Relaxed structures from a DFT study of the fcc Cu(111) / 45.2 O atoms per nm² / fcc Cu(111) junction

They can include metastable forms and reference structures, such as a clean host or a free molecule. Learned potentials proposed many of the starting structures, and made any amorphous part.

One of the parted halves (Cu80O22), relaxed in r2SCAN with the first 24 atoms held:
102
Lattice="8.7589 0 0 -4.3794 7.5854 0 0 0 42" pbc="T T F"
Cu 2.92 0 6.5
Cu 7.299 0 6.5
Cu 0.73 1.264 6.5
Cu 5.109 1.264 6.5
Cu -1.46 2.528 6.5
Cu 2.92 2.528 6.5
Cu 0.73 3.793 6.5
Cu 5.109 3.793 6.5
Cu -1.46 5.057 6.5
Cu 2.92 5.057 6.5
Cu -3.65 6.321 6.5
Cu 0.73 6.321 6.5
Cu 1.46 0 8.564
Cu 5.839 0 8.564
Cu -0.73 1.264 8.564
Cu 3.65 1.264 8.564
Cu 1.46 2.528 8.564
Cu 5.839 2.528 8.564
Cu -0.73 3.793 8.564
Cu 3.65 3.793 8.564
Cu -2.92 5.057 8.564
Cu 1.46 5.057 8.564
Cu -0.73 6.321 8.564
Cu 3.65 6.321 8.564
Cu 2.192 1.282 10.575
Cu 6.601 1.273 10.607
Cu 4.366 2.541 10.617
Cu 2.188 3.802 10.633
Cu 0.003 5.046 10.637
Cu 4.386 5.053 10.635
Cu -2.19 6.291 10.598
Cu 2.209 6.33 10.617
Cu -4.355 7.57 10.64
Cu 0.022 7.577 10.563
Cu 0.002 2.546 10.679
Cu -2.178 3.773 10.671
Cu 2.905 0.072 12.512
Cu 5.083 1.278 12.55
Cu 0.782 6.369 12.611
Cu 7.36 0.013 12.678
Cu 0.791 1.24 12.665
Cu 2.907 2.521 12.729
Cu 5.045 3.721 12.674
Cu -1.434 5.022 12.71
Cu 2.949 5.084 12.659
Cu -3.661 6.371 12.726
Cu -1.371 2.529 12.833
Cu 0.735 3.733 12.783
O -0.731 6.534 13.89
O 6.322 1.204 14.089
O 5.711 4.925 14.078
O 1.526 5.07 14.137
Cu 0.371 2.256 14.787
Cu 2.514 0.072 14.912
Cu 2.621 3.871 14.968
Cu 4.948 1.984 15.051
Cu -1.939 4.007 15.238
Cu 4.656 5.723 15.334
Cu 7.033 0.111 15.363
Cu 0.504 5.83 15.533
O 1.435 1.146 15.933
O 3.703 2.868 16.06
O -0.741 3.07 16.263
O 3.525 6.562 16.514
O -0.764 6.817 16.512
Cu 2.433 2.101 17.273
Cu 4.751 3.856 17.289
Cu 6.904 2.113 17.373
Cu 0.138 0.172 17.525
Cu 0.239 3.992 17.53
Cu 4.762 0.148 17.567
Cu 2.326 5.691 17.621
Cu -1.855 5.835 17.589
O 1.141 1.405 18.479
O 5.827 1.231 18.59
O 5.736 4.808 18.569
O 3.399 2.984 18.658
O 1.306 4.753 18.842
Cu 2.142 0.283 19.504
Cu 6.944 0.117 19.564
Cu 0.015 5.854 19.577
Cu 4.627 5.825 19.651
Cu 0.131 2.121 19.814
Cu -1.894 3.931 19.761
Cu 4.856 2.17 19.929
Cu 2.511 3.847 20.102
O -1.233 6.791 20.519
O 3.454 6.648 20.799
O -0.892 3.004 21.033
O 3.96 3.174 21.266
Cu 4.378 0.057 21.584
Cu 0.275 0.198 21.642
Cu 6.776 1.68 21.726
O 1.605 4.384 21.677
Cu 2.799 1.949 22.027
Cu 5.416 4.095 21.957
Cu 1.85 6.154 21.997
Cu -0.188 4.539 22.058
O 5.893 0.33 22.549
O 1.598 0.808 22.736
O -1.889 4.879 22.747
Cu -2.203 6.653 22.714

One of the parted halves (Cu56O8), relaxed in r2SCAN with the first 24 atoms held:
64
Lattice="8.7589 0 0 -4.3794 7.5854 0 0 0 42" pbc="T T F"
Cu 0.729 1.205 31.292
Cu 5.108 1.205 31.292
Cu 2.919 2.469 31.292
Cu 7.298 2.469 31.292
Cu 0.729 3.733 31.292
Cu 5.108 3.733 31.292
Cu -1.461 4.998 31.292
Cu 2.919 4.998 31.292
Cu 0.729 6.262 31.292
Cu 5.108 6.262 31.292
Cu -1.461 7.526 31.292
Cu 2.919 7.526 31.292
Cu 3.649 1.205 33.356
Cu 8.028 1.205 33.356
Cu 1.459 2.469 33.356
Cu 5.838 2.469 33.356
Cu -0.731 3.733 33.356
Cu 3.649 3.733 33.356
Cu 1.459 4.998 33.356
Cu 5.838 4.998 33.356
Cu -0.731 6.262 33.356
Cu 3.649 6.262 33.356
Cu -2.921 7.526 33.356
Cu 1.459 7.526 33.356
O 0.351 3.093 24.385
O -1.857 4.369 24.383
Cu -1.419 2.579 24.641
Cu -0.087 4.883 24.634
O 1.707 5.227 25.037
O -0.685 6.609 25.041
Cu 4.628 0.626 25.061
O 7.938 0.856 25.057
Cu 1.03 1.147 25.113
O 5.549 2.237 25.052
Cu 2.378 3.478 25.112
Cu 4.877 3.987 25.118
Cu -2.535 6.317 25.108
Cu 2.626 6.838 25.059
O 2.798 1.68 25.24
O 4.456 5.786 25.239
Cu 7.999 1.169 27.102
Cu 5.791 2.445 27.101
Cu 1.462 5.018 27.086
Cu -0.745 6.294 27.087
Cu 3.541 1.258 27.2
Cu -0.757 3.722 27.198
Cu 3.718 6.211 27.199
Cu 1.436 7.521 27.209
Cu 1.392 2.5 27.283
Cu 3.627 3.741 27.277
Cu 5.869 4.971 27.283
Cu -2.934 7.529 27.275
Cu 6.556 1.208 29.203
Cu -0.039 2.454 29.236
Cu 4.375 2.458 29.237
Cu 6.553 3.704 29.237
Cu 2.161 3.758 29.248
Cu -0.004 5.017 29.172
Cu -2.177 6.263 29.247
Cu 2.187 6.258 29.2
Cu -0.024 7.534 29.202
Cu 4.35 7.53 29.237
Cu 2.173 1.213 29.276
Cu 4.372 5 29.276

One of the parted halves (Cu80O23), relaxed in r2SCAN with the first 24 atoms held:
103
Lattice="8.7589 0 0 -4.3794 7.5854 0 0 0 42" pbc="T T F"
Cu 2.92 0 6.5
Cu 7.299 0 6.5
Cu 0.73 1.264 6.5
Cu 5.109 1.264 6.5
Cu -1.46 2.528 6.5
Cu 2.92 2.528 6.5
Cu 0.73 3.793 6.5
Cu 5.109 3.793 6.5
Cu -1.46 5.057 6.5
Cu 2.92 5.057 6.5
Cu -3.65 6.321 6.5
Cu 0.73 6.321 6.5
Cu 1.46 0 8.564
Cu 5.839 0 8.564
Cu -0.73 1.264 8.564
Cu 3.65 1.264 8.564
Cu 1.46 2.528 8.564
Cu 5.839 2.528 8.564
Cu -0.73 3.793 8.564
Cu 3.65 3.793 8.564
Cu -2.92 5.057 8.564
Cu 1.46 5.057 8.564
Cu -0.73 6.321 8.564
Cu 3.65 6.321 8.564
Cu 2.205 1.264 10.591
Cu 6.589 1.269 10.606
Cu 0.012 2.548 10.627
Cu 4.397 2.524 10.623
Cu -2.184 3.791 10.638
Cu 2.189 3.799 10.616
Cu -0.003 5.06 10.648
Cu -2.19 6.306 10.611
Cu 2.205 6.316 10.629
Cu -4.375 7.578 10.616
Cu 0.019 7.583 10.601
Cu 4.373 5.054 10.654
Cu 2.956 0.057 12.605
Cu 0.741 1.331 12.607
Cu 2.962 2.518 12.631
Cu 0.798 6.341 12.647
Cu 7.341 0.022 12.661
Cu 5.129 1.309 12.651
Cu -1.405 2.512 12.683
Cu 0.728 3.747 12.712
Cu 5.079 3.739 12.675
Cu -1.49 4.98 12.704
Cu 2.933 5.044 12.71
Cu 5.05 6.292 12.675
O -0.695 6.289 13.891
O 1.291 0.049 13.986
O 6.095 0.344 14.177
O 1.716 4.532 14.238
O 5.854 4.469 14.286
Cu 0.361 1.313 15.09
Cu 2.81 3.384 15.123
Cu 5.023 1.386 15.25
Cu -1.76 3.434 15.24
Cu -1.719 7.098 15.263
Cu 2.658 7.129 15.527
Cu 4.813 5.228 15.569
Cu 0.681 5.307 15.569
O 3.835 2.362 16.252
O -0.553 2.499 16.264
O 1.662 0.52 16.453
O -0.548 6.295 16.579
O 3.709 6.17 16.709
Cu 7.035 1.634 17.429
Cu 4.886 3.411 17.439
Cu 0.426 3.467 17.533
Cu 2.624 1.636 17.598
Cu -1.661 5.339 17.684
Cu 0.575 7.274 17.651
Cu 2.508 5.241 17.767
Cu -4.092 7.334 17.824
O 5.961 0.817 18.706
O 5.878 4.404 18.69
O 1.279 1.003 18.83
O 3.603 2.597 18.875
O 1.44 4.243 18.893
Cu 0.186 5.371 19.632
Cu 2.701 7.3 19.698
Cu 4.759 5.415 19.781
Cu -2.093 7.41 19.769
Cu -1.809 3.543 19.938
Cu 0.236 1.736 20.106
Cu 5.01 1.736 20.102
Cu 2.64 3.427 20.273
O -1.038 6.265 20.633
O 3.578 6.231 20.936
O -0.843 2.638 21.247
O 4.107 2.749 21.458
Cu 0.126 7.173 21.729
O 1.693 3.971 21.815
Cu -3.976 7.344 21.811
Cu 6.87 1.261 21.904
Cu 2.945 1.509 22.189
Cu 5.533 3.69 22.177
Cu 1.984 5.728 22.159
Cu -0.09 4.152 22.258
O 1.629 7.48 22.714
O 1.716 0.399 22.903
Cu -2.097 6.249 22.948
O -1.78 4.482 22.981

One of the parted halves (Cu56O7), relaxed in r2SCAN with the first 24 atoms held:
63
Lattice="8.7589 0 0 -4.3794 7.5854 0 0 0 42" pbc="T T F"
Cu 0.729 1.205 31.292
Cu 5.108 1.205 31.292
Cu 2.919 2.469 31.292
Cu 7.298 2.469 31.292
Cu 0.729 3.733 31.292
Cu 5.108 3.733 31.292
Cu -1.461 4.998 31.292
Cu 2.919 4.998 31.292
Cu 0.729 6.262 31.292
Cu 5.108 6.262 31.292
Cu -1.461 7.526 31.292
Cu 2.919 7.526 31.292
Cu 3.649 1.205 33.356
Cu 8.028 1.205 33.356
Cu 1.459 2.469 33.356
Cu 5.838 2.469 33.356
Cu -0.731 3.733 33.356
Cu 3.649 3.733 33.356
Cu 1.459 4.998 33.356
Cu 5.838 4.998 33.356
Cu -0.731 6.262 33.356
Cu 3.649 6.262 33.356
Cu -2.921 7.526 33.356
Cu 1.459 7.526 33.356
O -1.759 4.31 24.254
Cu -1.341 2.621 24.738
Cu -0.089 4.798 24.73
O 7.982 0.869 25.043
O 1.711 5.189 25.025
Cu 2.645 6.829 25.049
Cu 4.587 0.648 25.1
Cu 1.035 1.159 25.12
O 5.528 2.217 25.125
Cu 2.375 3.48 25.117
Cu 4.926 3.971 25.144
Cu -2.505 6.279 25.133
O -0.688 6.638 25.108
O 2.775 1.702 25.154
O 4.484 5.763 25.248
Cu 8.007 1.168 27.095
Cu 5.796 2.441 27.125
Cu -0.743 3.721 27.128
Cu 1.47 5.015 27.077
Cu -0.74 6.299 27.107
Cu 3.548 1.258 27.229
Cu 3.721 6.21 27.197
Cu 1.446 7.516 27.206
Cu 1.397 2.499 27.258
Cu 3.636 3.738 27.28
Cu 5.876 4.972 27.292
Cu -2.927 7.528 27.276
Cu 6.56 1.204 29.206
Cu -0.038 2.458 29.222
Cu 4.379 2.462 29.249
Cu 6.567 3.703 29.231
Cu 2.164 3.753 29.243
Cu -0.004 5.005 29.159
Cu 2.188 6.253 29.199
Cu -0.016 7.528 29.214
Cu 4.351 7.531 29.235
Cu 2.171 1.215 29.275
Cu 4.377 5 29.279
Cu -2.174 6.263 29.254

One of the parted halves (Cu56O6), relaxed in r2SCAN with the first 24 atoms held:
62
Lattice="8.7589 0 0 -4.3794 7.5854 0 0 0 42" pbc="T T F"
Cu 0.729 1.205 31.292
Cu 5.108 1.205 31.292
Cu 2.919 2.469 31.292
Cu 7.298 2.469 31.292
Cu 0.729 3.733 31.292
Cu 5.108 3.733 31.292
Cu -1.461 4.998 31.292
Cu 2.919 4.998 31.292
Cu 0.729 6.262 31.292
Cu 5.108 6.262 31.292
Cu -1.461 7.526 31.292
Cu 2.919 7.526 31.292
Cu 3.649 1.205 33.356
Cu 8.028 1.205 33.356
Cu 1.459 2.469 33.356
Cu 5.838 2.469 33.356
Cu -0.731 3.733 33.356
Cu 3.649 3.733 33.356
Cu 1.459 4.998 33.356
Cu 5.838 4.998 33.356
Cu -0.731 6.262 33.356
Cu 3.649 6.262 33.356
Cu -2.921 7.526 33.356
Cu 1.459 7.526 33.356
Cu 4.581 0.641 25.04
O 7.96 0.828 25.031
O 5.513 2.24 25.03
O 1.736 5.206 25.016
O -0.71 6.616 25.014
Cu 2.668 6.804 25.04
Cu 0.994 1.153 25.114
Cu -1.351 2.697 25.131
Cu 2.35 3.493 25.111
Cu 4.904 3.957 25.116
Cu -0.16 4.744 25.121
Cu -2.501 6.297 25.107
O 2.731 1.71 25.176
O 4.521 5.74 25.176
Cu 8.007 1.144 27.112
Cu 5.77 2.435 27.112
Cu 1.488 5.029 27.093
Cu -0.742 6.316 27.093
Cu 3.538 1.26 27.193
Cu 1.373 2.509 27.237
Cu -0.753 3.723 27.227
Cu 5.891 4.956 27.238
Cu 3.726 6.208 27.193
Cu 1.439 7.521 27.179
Cu 3.628 3.739 27.28
Cu -2.931 7.525 27.278
Cu 6.557 1.208 29.202
Cu -0.032 2.455 29.246
Cu 4.377 2.459 29.241
Cu 6.553 3.71 29.248
Cu 2.158 3.754 29.243
Cu 0 5.02 29.186
Cu -2.176 6.257 29.242
Cu 2.189 6.262 29.198
Cu -0.02 7.536 29.197
Cu 4.353 7.532 29.241
Cu 2.17 1.222 29.263
Cu 4.385 5.001 29.264

One of the parted halves (Cu80O22), relaxed in r2SCAN with the first 24 atoms held:
102
Lattice="8.7589 0 0 -4.3794 7.5854 0 0 0 42" pbc="T T F"
Cu 2.92 0 6.5
Cu 7.299 0 6.5
Cu 0.73 1.264 6.5
Cu 5.109 1.264 6.5
Cu -1.46 2.528 6.5
Cu 2.92 2.528 6.5
Cu 0.73 3.793 6.5
Cu 5.109 3.793 6.5
Cu -1.46 5.057 6.5
Cu 2.92 5.057 6.5
Cu -3.65 6.321 6.5
Cu 0.73 6.321 6.5
Cu 1.46 0 8.564
Cu 5.839 0 8.564
Cu -0.73 1.264 8.564
Cu 3.65 1.264 8.564
Cu 1.46 2.528 8.564
Cu 5.839 2.528 8.564
Cu -0.73 3.793 8.564
Cu 3.65 3.793 8.564
Cu -2.92 5.057 8.564
Cu 1.46 5.057 8.564
Cu -0.73 6.321 8.564
Cu 3.65 6.321 8.564
Cu 6.582 1.246 10.602
Cu 2.208 1.259 10.598
Cu 0.012 2.532 10.586
Cu 4.411 2.547 10.608
Cu -2.186 3.801 10.62
Cu 2.199 3.801 10.59
Cu -0.012 5.067 10.638
Cu -2.184 6.317 10.647
Cu -0.002 7.576 10.619
Cu 4.384 7.571 10.636
Cu 4.387 5.069 10.679
Cu 2.206 6.318 10.651
Cu 0.814 1.304 12.598
Cu 5.084 1.282 12.614
Cu 2.974 2.51 12.597
Cu 7.274 2.532 12.59
Cu 0.725 3.783 12.601
Cu 2.976 0.014 12.701
Cu 5.107 3.763 12.733
Cu 2.98 5.036 12.718
Cu -1.412 5.057 12.734
Cu 0.7 6.297 12.664
Cu 5.106 6.279 12.743
Cu 2.951 7.563 12.728
O -0.6 1.391 13.895
O 1.978 3.879 14.109
O -2.239 3.887 14.179
O 1.684 6.982 14.217
O -2.708 7.326 14.177
Cu 5.148 0.675 15.105
Cu 3.095 2.838 15.098
Cu 5.292 4.595 15.338
Cu 0.794 4.653 15.286
Cu -1.496 6.562 15.307
Cu 0.813 0.841 15.421
Cu 2.889 6.313 15.415
Cu -1.363 2.855 15.482
O 4.24 1.869 16.128
O -0.315 5.643 16.389
O 4.067 5.383 16.48
O -0.183 1.911 16.597
Cu 3 1.051 17.293
Cu 5.36 2.688 17.417
Cu -3.651 6.547 17.454
Cu 0.828 6.523 17.536
Cu 7.451 0.866 17.605
Cu -1.34 4.641 17.552
Cu 3.048 4.507 17.748
Cu 0.892 2.784 17.805
O 1.765 0.151 18.386
O 6.412 3.606 18.686
O 1.916 7.485 18.66
O 4.096 1.842 18.826
O 2.029 3.616 18.996
Cu -1.584 6.663 19.448
Cu 3.101 6.453 19.646
Cu 0.675 4.678 19.671
Cu 0.757 0.851 19.771
Cu -1.208 2.69 19.837
Cu 5.286 4.613 19.756
Cu 5.449 0.929 20.024
Cu 3.2 2.672 20.248
O -0.601 5.641 20.539
O 4.089 5.462 20.857
O -0.183 1.734 21.071
O 4.617 1.952 21.402
Cu 0.635 6.445 21.639
Cu -3.455 6.572 21.7
Cu 7.426 0.463 21.776
O 2.293 3.18 21.813
Cu 6.09 2.87 22.03
Cu 3.437 0.73 22.136
Cu 0.489 3.31 22.109
Cu 2.493 4.962 22.106
O 2.137 6.727 22.623
O -1.208 3.662 22.779
Cu -1.545 5.435 22.756
O -2.147 7.165 22.813

One of the parted halves (Cu56O8), relaxed in r2SCAN with the first 24 atoms held:
64
Lattice="8.7589 0 0 -4.3794 7.5854 0 0 0 42" pbc="T T F"
Cu 0.729 1.205 31.292
Cu 5.108 1.205 31.292
Cu 2.919 2.469 31.292
Cu 7.298 2.469 31.292
Cu 0.729 3.733 31.292
Cu 5.108 3.733 31.292
Cu -1.461 4.998 31.292
Cu 2.919 4.998 31.292
Cu 0.729 6.262 31.292
Cu 5.108 6.262 31.292
Cu -1.461 7.526 31.292
Cu 2.919 7.526 31.292
Cu 3.649 1.205 33.356
Cu 8.028 1.205 33.356
Cu 1.459 2.469 33.356
Cu 5.838 2.469 33.356
Cu -0.731 3.733 33.356
Cu 3.649 3.733 33.356
Cu 1.459 4.998 33.356
Cu 5.838 4.998 33.356
Cu -0.731 6.262 33.356
Cu 3.649 6.262 33.356
Cu -2.921 7.526 33.356
Cu 1.459 7.526 33.356
O 2.193 4.321 24.211
O 5.047 5.735 24.215
Cu 4.806 4.078 24.941
Cu 0.478 4.212 24.87
Cu -1.994 5.853 24.862
Cu 2.444 5.978 24.929
Cu 2.55 2.741 24.99
Cu -4.062 7.318 24.989
O 6.39 0.155 25.1
Cu 4.542 0.512 25.05
Cu 7.092 1.957 25.061
O 5.243 2.316 25.122
O -1.267 3.781 25.219
O -0.243 6.272 25.194
O 2.808 1.018 25.474
O 0.071 1.455 25.483
Cu -0.679 6.265 27.14
Cu 1.376 2.544 27.163
Cu 5.715 2.492 27.181
Cu -0.81 3.757 27.16
Cu 3.589 3.782 27.185
Cu 1.469 5.009 27.186
Cu 5.801 5.015 27.189
Cu 3.681 6.241 27.178
Cu -2.875 7.482 27.156
Cu 1.547 7.525 27.161
Cu -0.676 1.181 27.286
Cu 3.552 1.258 27.283
Cu 6.561 1.212 29.217
Cu -0.022 2.498 29.246
Cu 2.17 3.729 29.234
Cu 6.549 3.725 29.224
Cu -0.022 4.998 29.212
Cu 4.374 4.993 29.243
Cu -2.172 6.267 29.212
Cu 2.183 6.266 29.226
Cu 0.006 7.528 29.207
Cu 2.144 1.213 29.252
Cu 4.361 2.467 29.254
Cu 4.386 7.512 29.253

One of the parted halves (Cu80O24), relaxed in r2SCAN with the first 24 atoms held:
104
Lattice="8.7589 0 0 -4.3794 7.5854 0 0 0 42" pbc="T T F"
Cu 2.92 0 6.5
Cu 7.299 0 6.5
Cu 0.73 1.264 6.5
Cu 5.109 1.264 6.5
Cu -1.46 2.528 6.5
Cu 2.92 2.528 6.5
Cu 0.73 3.793 6.5
Cu 5.109 3.793 6.5
Cu -1.46 5.057 6.5
Cu 2.92 5.057 6.5
Cu -3.65 6.321 6.5
Cu 0.73 6.321 6.5
Cu 1.46 0 8.564
Cu 5.839 0 8.564
Cu -0.73 1.264 8.564
Cu 3.65 1.264 8.564
Cu 1.46 2.528 8.564
Cu 5.839 2.528 8.564
Cu -0.73 3.793 8.564
Cu 3.65 3.793 8.564
Cu -2.92 5.057 8.564
Cu 1.46 5.057 8.564
Cu -0.73 6.321 8.564
Cu 3.65 6.321 8.564
Cu 4.392 0 10.605
Cu 2.212 1.263 10.596
Cu 6.575 1.259 10.585
Cu 4.402 2.534 10.64
Cu 0.017 2.555 10.597
Cu 2.183 3.802 10.638
Cu 6.559 3.801 10.625
Cu -2.188 6.311 10.627
Cu 2.206 6.31 10.615
Cu -4.371 7.579 10.614
Cu -0.005 5.052 10.655
Cu 4.385 5.062 10.681
Cu 2.962 0.057 12.64
Cu 0.765 1.323 12.572
Cu 2.989 2.523 12.64
Cu 7.27 2.508 12.567
Cu 0.802 6.325 12.628
Cu 2.95 7.582 12.63
Cu 5.123 1.287 12.674
Cu 5.085 3.764 12.743
Cu -1.528 4.995 12.712
Cu 2.954 5.053 12.709
Cu 5.056 6.334 12.738
Cu 0.755 3.789 12.772
O -0.643 6.238 13.889
O 1.393 0.065 14.042
O -0.201 2.477 13.979
O 6.182 0.33 14.189
O 1.915 4.533 14.306
O 6.044 4.239 14.368
Cu 2.986 3.358 15.181
Cu 5.126 1.337 15.294
Cu 0.605 1.411 15.324
Cu -1.624 7.026 15.29
Cu 4.98 5.147 15.537
Cu 2.778 7.085 15.504
Cu -1.68 3.353 15.611
Cu 0.841 5.273 15.616
O 3.972 2.311 16.329
O 1.785 0.502 16.479
O -0.443 6.224 16.589
O -0.404 2.453 16.651
O 3.874 6.129 16.656
Cu 5.092 3.314 17.498
Cu 7.196 1.517 17.724
Cu 2.773 1.572 17.672
Cu -1.517 5.251 17.72
Cu 0.657 7.165 17.714
Cu 0.591 3.442 17.842
Cu 2.732 5.226 17.8
Cu -3.948 7.224 17.869
O 6.036 0.627 18.849
O 6.06 4.312 18.771
O 1.452 0.871 18.894
O 3.778 2.527 18.942
O 1.719 4.292 19.034
Cu 0.378 5.326 19.762
Cu 2.855 7.158 19.804
Cu -1.918 7.298 19.845
Cu 4.939 5.324 19.854
Cu -1.618 3.432 20.001
Cu 0.398 1.618 20.16
Cu 5.142 1.621 20.209
Cu 2.849 3.365 20.366
O -0.888 6.167 20.755
O 3.775 6.123 21.04
O -0.657 2.529 21.319
O 4.279 2.659 21.553
Cu 0.293 7.075 21.839
O 1.887 3.866 21.916
Cu -3.792 7.247 21.91
Cu 7.054 1.158 21.988
Cu 3.117 1.417 22.286
Cu 5.721 3.586 22.258
Cu 0.099 4.041 22.339
Cu 2.163 5.628 22.254
O 1.809 7.382 22.805
O 1.901 0.295 23.004
Cu -1.91 6.143 23.037
O -1.591 4.374 23.062

One of the parted halves (Cu56O6), relaxed in r2SCAN with the first 24 atoms held:
62
Lattice="8.7589 0 0 -4.3794 7.5854 0 0 0 42" pbc="T T F"
Cu 0.729 1.205 31.292
Cu 5.108 1.205 31.292
Cu 2.919 2.469 31.292
Cu 7.298 2.469 31.292
Cu 0.729 3.733 31.292
Cu 5.108 3.733 31.292
Cu -1.461 4.998 31.292
Cu 2.919 4.998 31.292
Cu 0.729 6.262 31.292
Cu 5.108 6.262 31.292
Cu -1.461 7.526 31.292
Cu 2.919 7.526 31.292
Cu 3.649 1.205 33.356
Cu 8.028 1.205 33.356
Cu 1.459 2.469 33.356
Cu 5.838 2.469 33.356
Cu -0.731 3.733 33.356
Cu 3.649 3.733 33.356
Cu 1.459 4.998 33.356
Cu 5.838 4.998 33.356
Cu -0.731 6.262 33.356
Cu 3.649 6.262 33.356
Cu -2.921 7.526 33.356
Cu 1.459 7.526 33.356
O 3.013 7.064 24.212
O -0.906 4.765 24.295
Cu 6.363 0.841 24.832
Cu 6.488 3.698 24.887
Cu 0.743 4.047 24.919
Cu 2.891 5.371 24.907
Cu -1.675 6.305 24.858
Cu -4.13 7.567 24.885
Cu 3.523 1.58 25.043
O 2.037 0.397 25.139
O 5.287 2.307 25.087
O 2.592 3.596 25.271
Cu 0.668 6.454 25.297
O -0.001 2.417 25.919
Cu 7.964 1.157 27.126
Cu 5.743 2.478 27.1
Cu 3.585 3.764 27.054
Cu 5.822 5.01 27.103
Cu -2.883 7.517 27.13
Cu 1.478 2.457 27.194
Cu -0.787 3.745 27.158
Cu 1.437 5.063 27.214
Cu 3.668 6.275 27.152
Cu -0.743 6.242 27.266
Cu 1.457 7.542 27.271
Cu 3.658 1.154 27.375
Cu 6.561 1.234 29.224
Cu -0.01 2.469 29.241
Cu 4.379 2.504 29.231
Cu 2.192 3.726 29.217
Cu 6.552 3.742 29.191
Cu 4.363 4.986 29.179
Cu -2.229 6.265 29.227
Cu 4.362 7.53 29.196
Cu 2.159 1.205 29.263
Cu -0.014 4.973 29.251
Cu 2.198 6.256 29.257
Cu -0.003 7.508 29.309

One of the parted halves (Cu83O25), relaxed in r2SCAN with the first 24 atoms held:
108
Lattice="8.7589 0 0 -4.3794 7.5854 0 0 0 42" pbc="T T F"
Cu 2.92 0 6.5
Cu 7.299 0 6.5
Cu 0.73 1.264 6.5
Cu 5.109 1.264 6.5
Cu -1.46 2.528 6.5
Cu 2.92 2.528 6.5
Cu 0.73 3.793 6.5
Cu 5.109 3.793 6.5
Cu -1.46 5.057 6.5
Cu 2.92 5.057 6.5
Cu -3.65 6.321 6.5
Cu 0.73 6.321 6.5
Cu 1.46 0 8.564
Cu 5.839 0 8.564
Cu -0.73 1.264 8.564
Cu 3.65 1.264 8.564
Cu 1.46 2.528 8.564
Cu 5.839 2.528 8.564
Cu -0.73 3.793 8.564
Cu 3.65 3.793 8.564
Cu -2.92 5.057 8.564
Cu 1.46 5.057 8.564
Cu -0.73 6.321 8.564
Cu 3.65 6.321 8.564
Cu 2.213 1.26 10.598
Cu 6.577 1.261 10.582
Cu 4.402 2.535 10.633
Cu 0.019 2.554 10.598
Cu 2.183 3.801 10.634
Cu 6.562 3.803 10.628
Cu -2.187 6.311 10.631
Cu 2.201 6.311 10.617
Cu -4.372 7.579 10.613
Cu 0.011 7.581 10.609
Cu -0.005 5.053 10.66
Cu 4.384 5.062 10.677
Cu 0.765 1.321 12.577
Cu 2.99 2.519 12.633
Cu 7.271 2.506 12.567
Cu 0.797 6.326 12.646
Cu 2.949 7.582 12.626
Cu 2.964 0.054 12.655
Cu 5.126 1.286 12.655
Cu 5.085 3.763 12.736
Cu -1.526 4.998 12.724
Cu 2.954 5.049 12.7
Cu 5.057 6.332 12.729
Cu 0.752 3.781 12.768
O -0.65 6.235 13.922
O 1.382 0.057 14.044
O -0.212 2.481 13.989
O 6.191 0.293 14.196
O 1.867 4.599 14.288
O 6.016 4.253 14.373
Cu 2.92 3.379 15.122
Cu 5.07 1.309 15.224
Cu 0.545 1.359 15.323
Cu -1.66 7.009 15.318
Cu 2.784 7.08 15.536
Cu -1.741 3.292 15.588
Cu 4.962 5.147 15.561
Cu 0.814 5.332 15.619
O 3.876 2.268 16.219
O 1.687 0.443 16.512
O -0.519 2.338 16.644
O -0.439 6.275 16.645
O 3.892 6.148 16.702
Cu 5.071 3.239 17.387
Cu 2.774 1.445 17.635
Cu -1.516 5.226 17.688
Cu 2.668 5.236 17.725
Cu 7.186 1.403 17.819
Cu 0.48 3.355 17.793
Cu 0.667 7.147 17.824
Cu -3.836 7.104 17.978
O 6.096 4.204 18.683
O 3.849 2.43 18.757
O 1.618 4.276 18.9
O 6.079 0.529 19.015
O 1.735 0.568 19.052
Cu 5.107 5.245 19.835
Cu -1.588 3.339 19.922
Cu 2.968 7.139 19.942
Cu 0.588 5.319 20.011
Cu 2.752 3.409 20.132
Cu 0.58 1.467 20.153
Cu 4.991 1.588 20.168
Cu -1.532 7.262 20.217
O 4.096 6.179 21.057
O -0.649 2.368 21.188
O -0.275 6.385 21.211
O 3.883 2.56 21.374
Cu 6.667 1.461 22
Cu 2.856 5.18 22.01
Cu 0.419 3.511 22.24
Cu -1.497 5.454 22.213
Cu -3.526 7.132 22.181
Cu 5.037 3.612 22.32
Cu 2.802 1.48 22.37
Cu 1.017 6.474 22.998
O 5.359 0.692 23.087
O 1.497 4.69 23.102
O -2.668 4.67 23.33
O 1.79 0.451 23.431
Cu 0.44 1.384 24.17
Cu -1.587 3.468 24.158
Cu 6.558 1.155 24.372
O -0.869 2.12 25.162
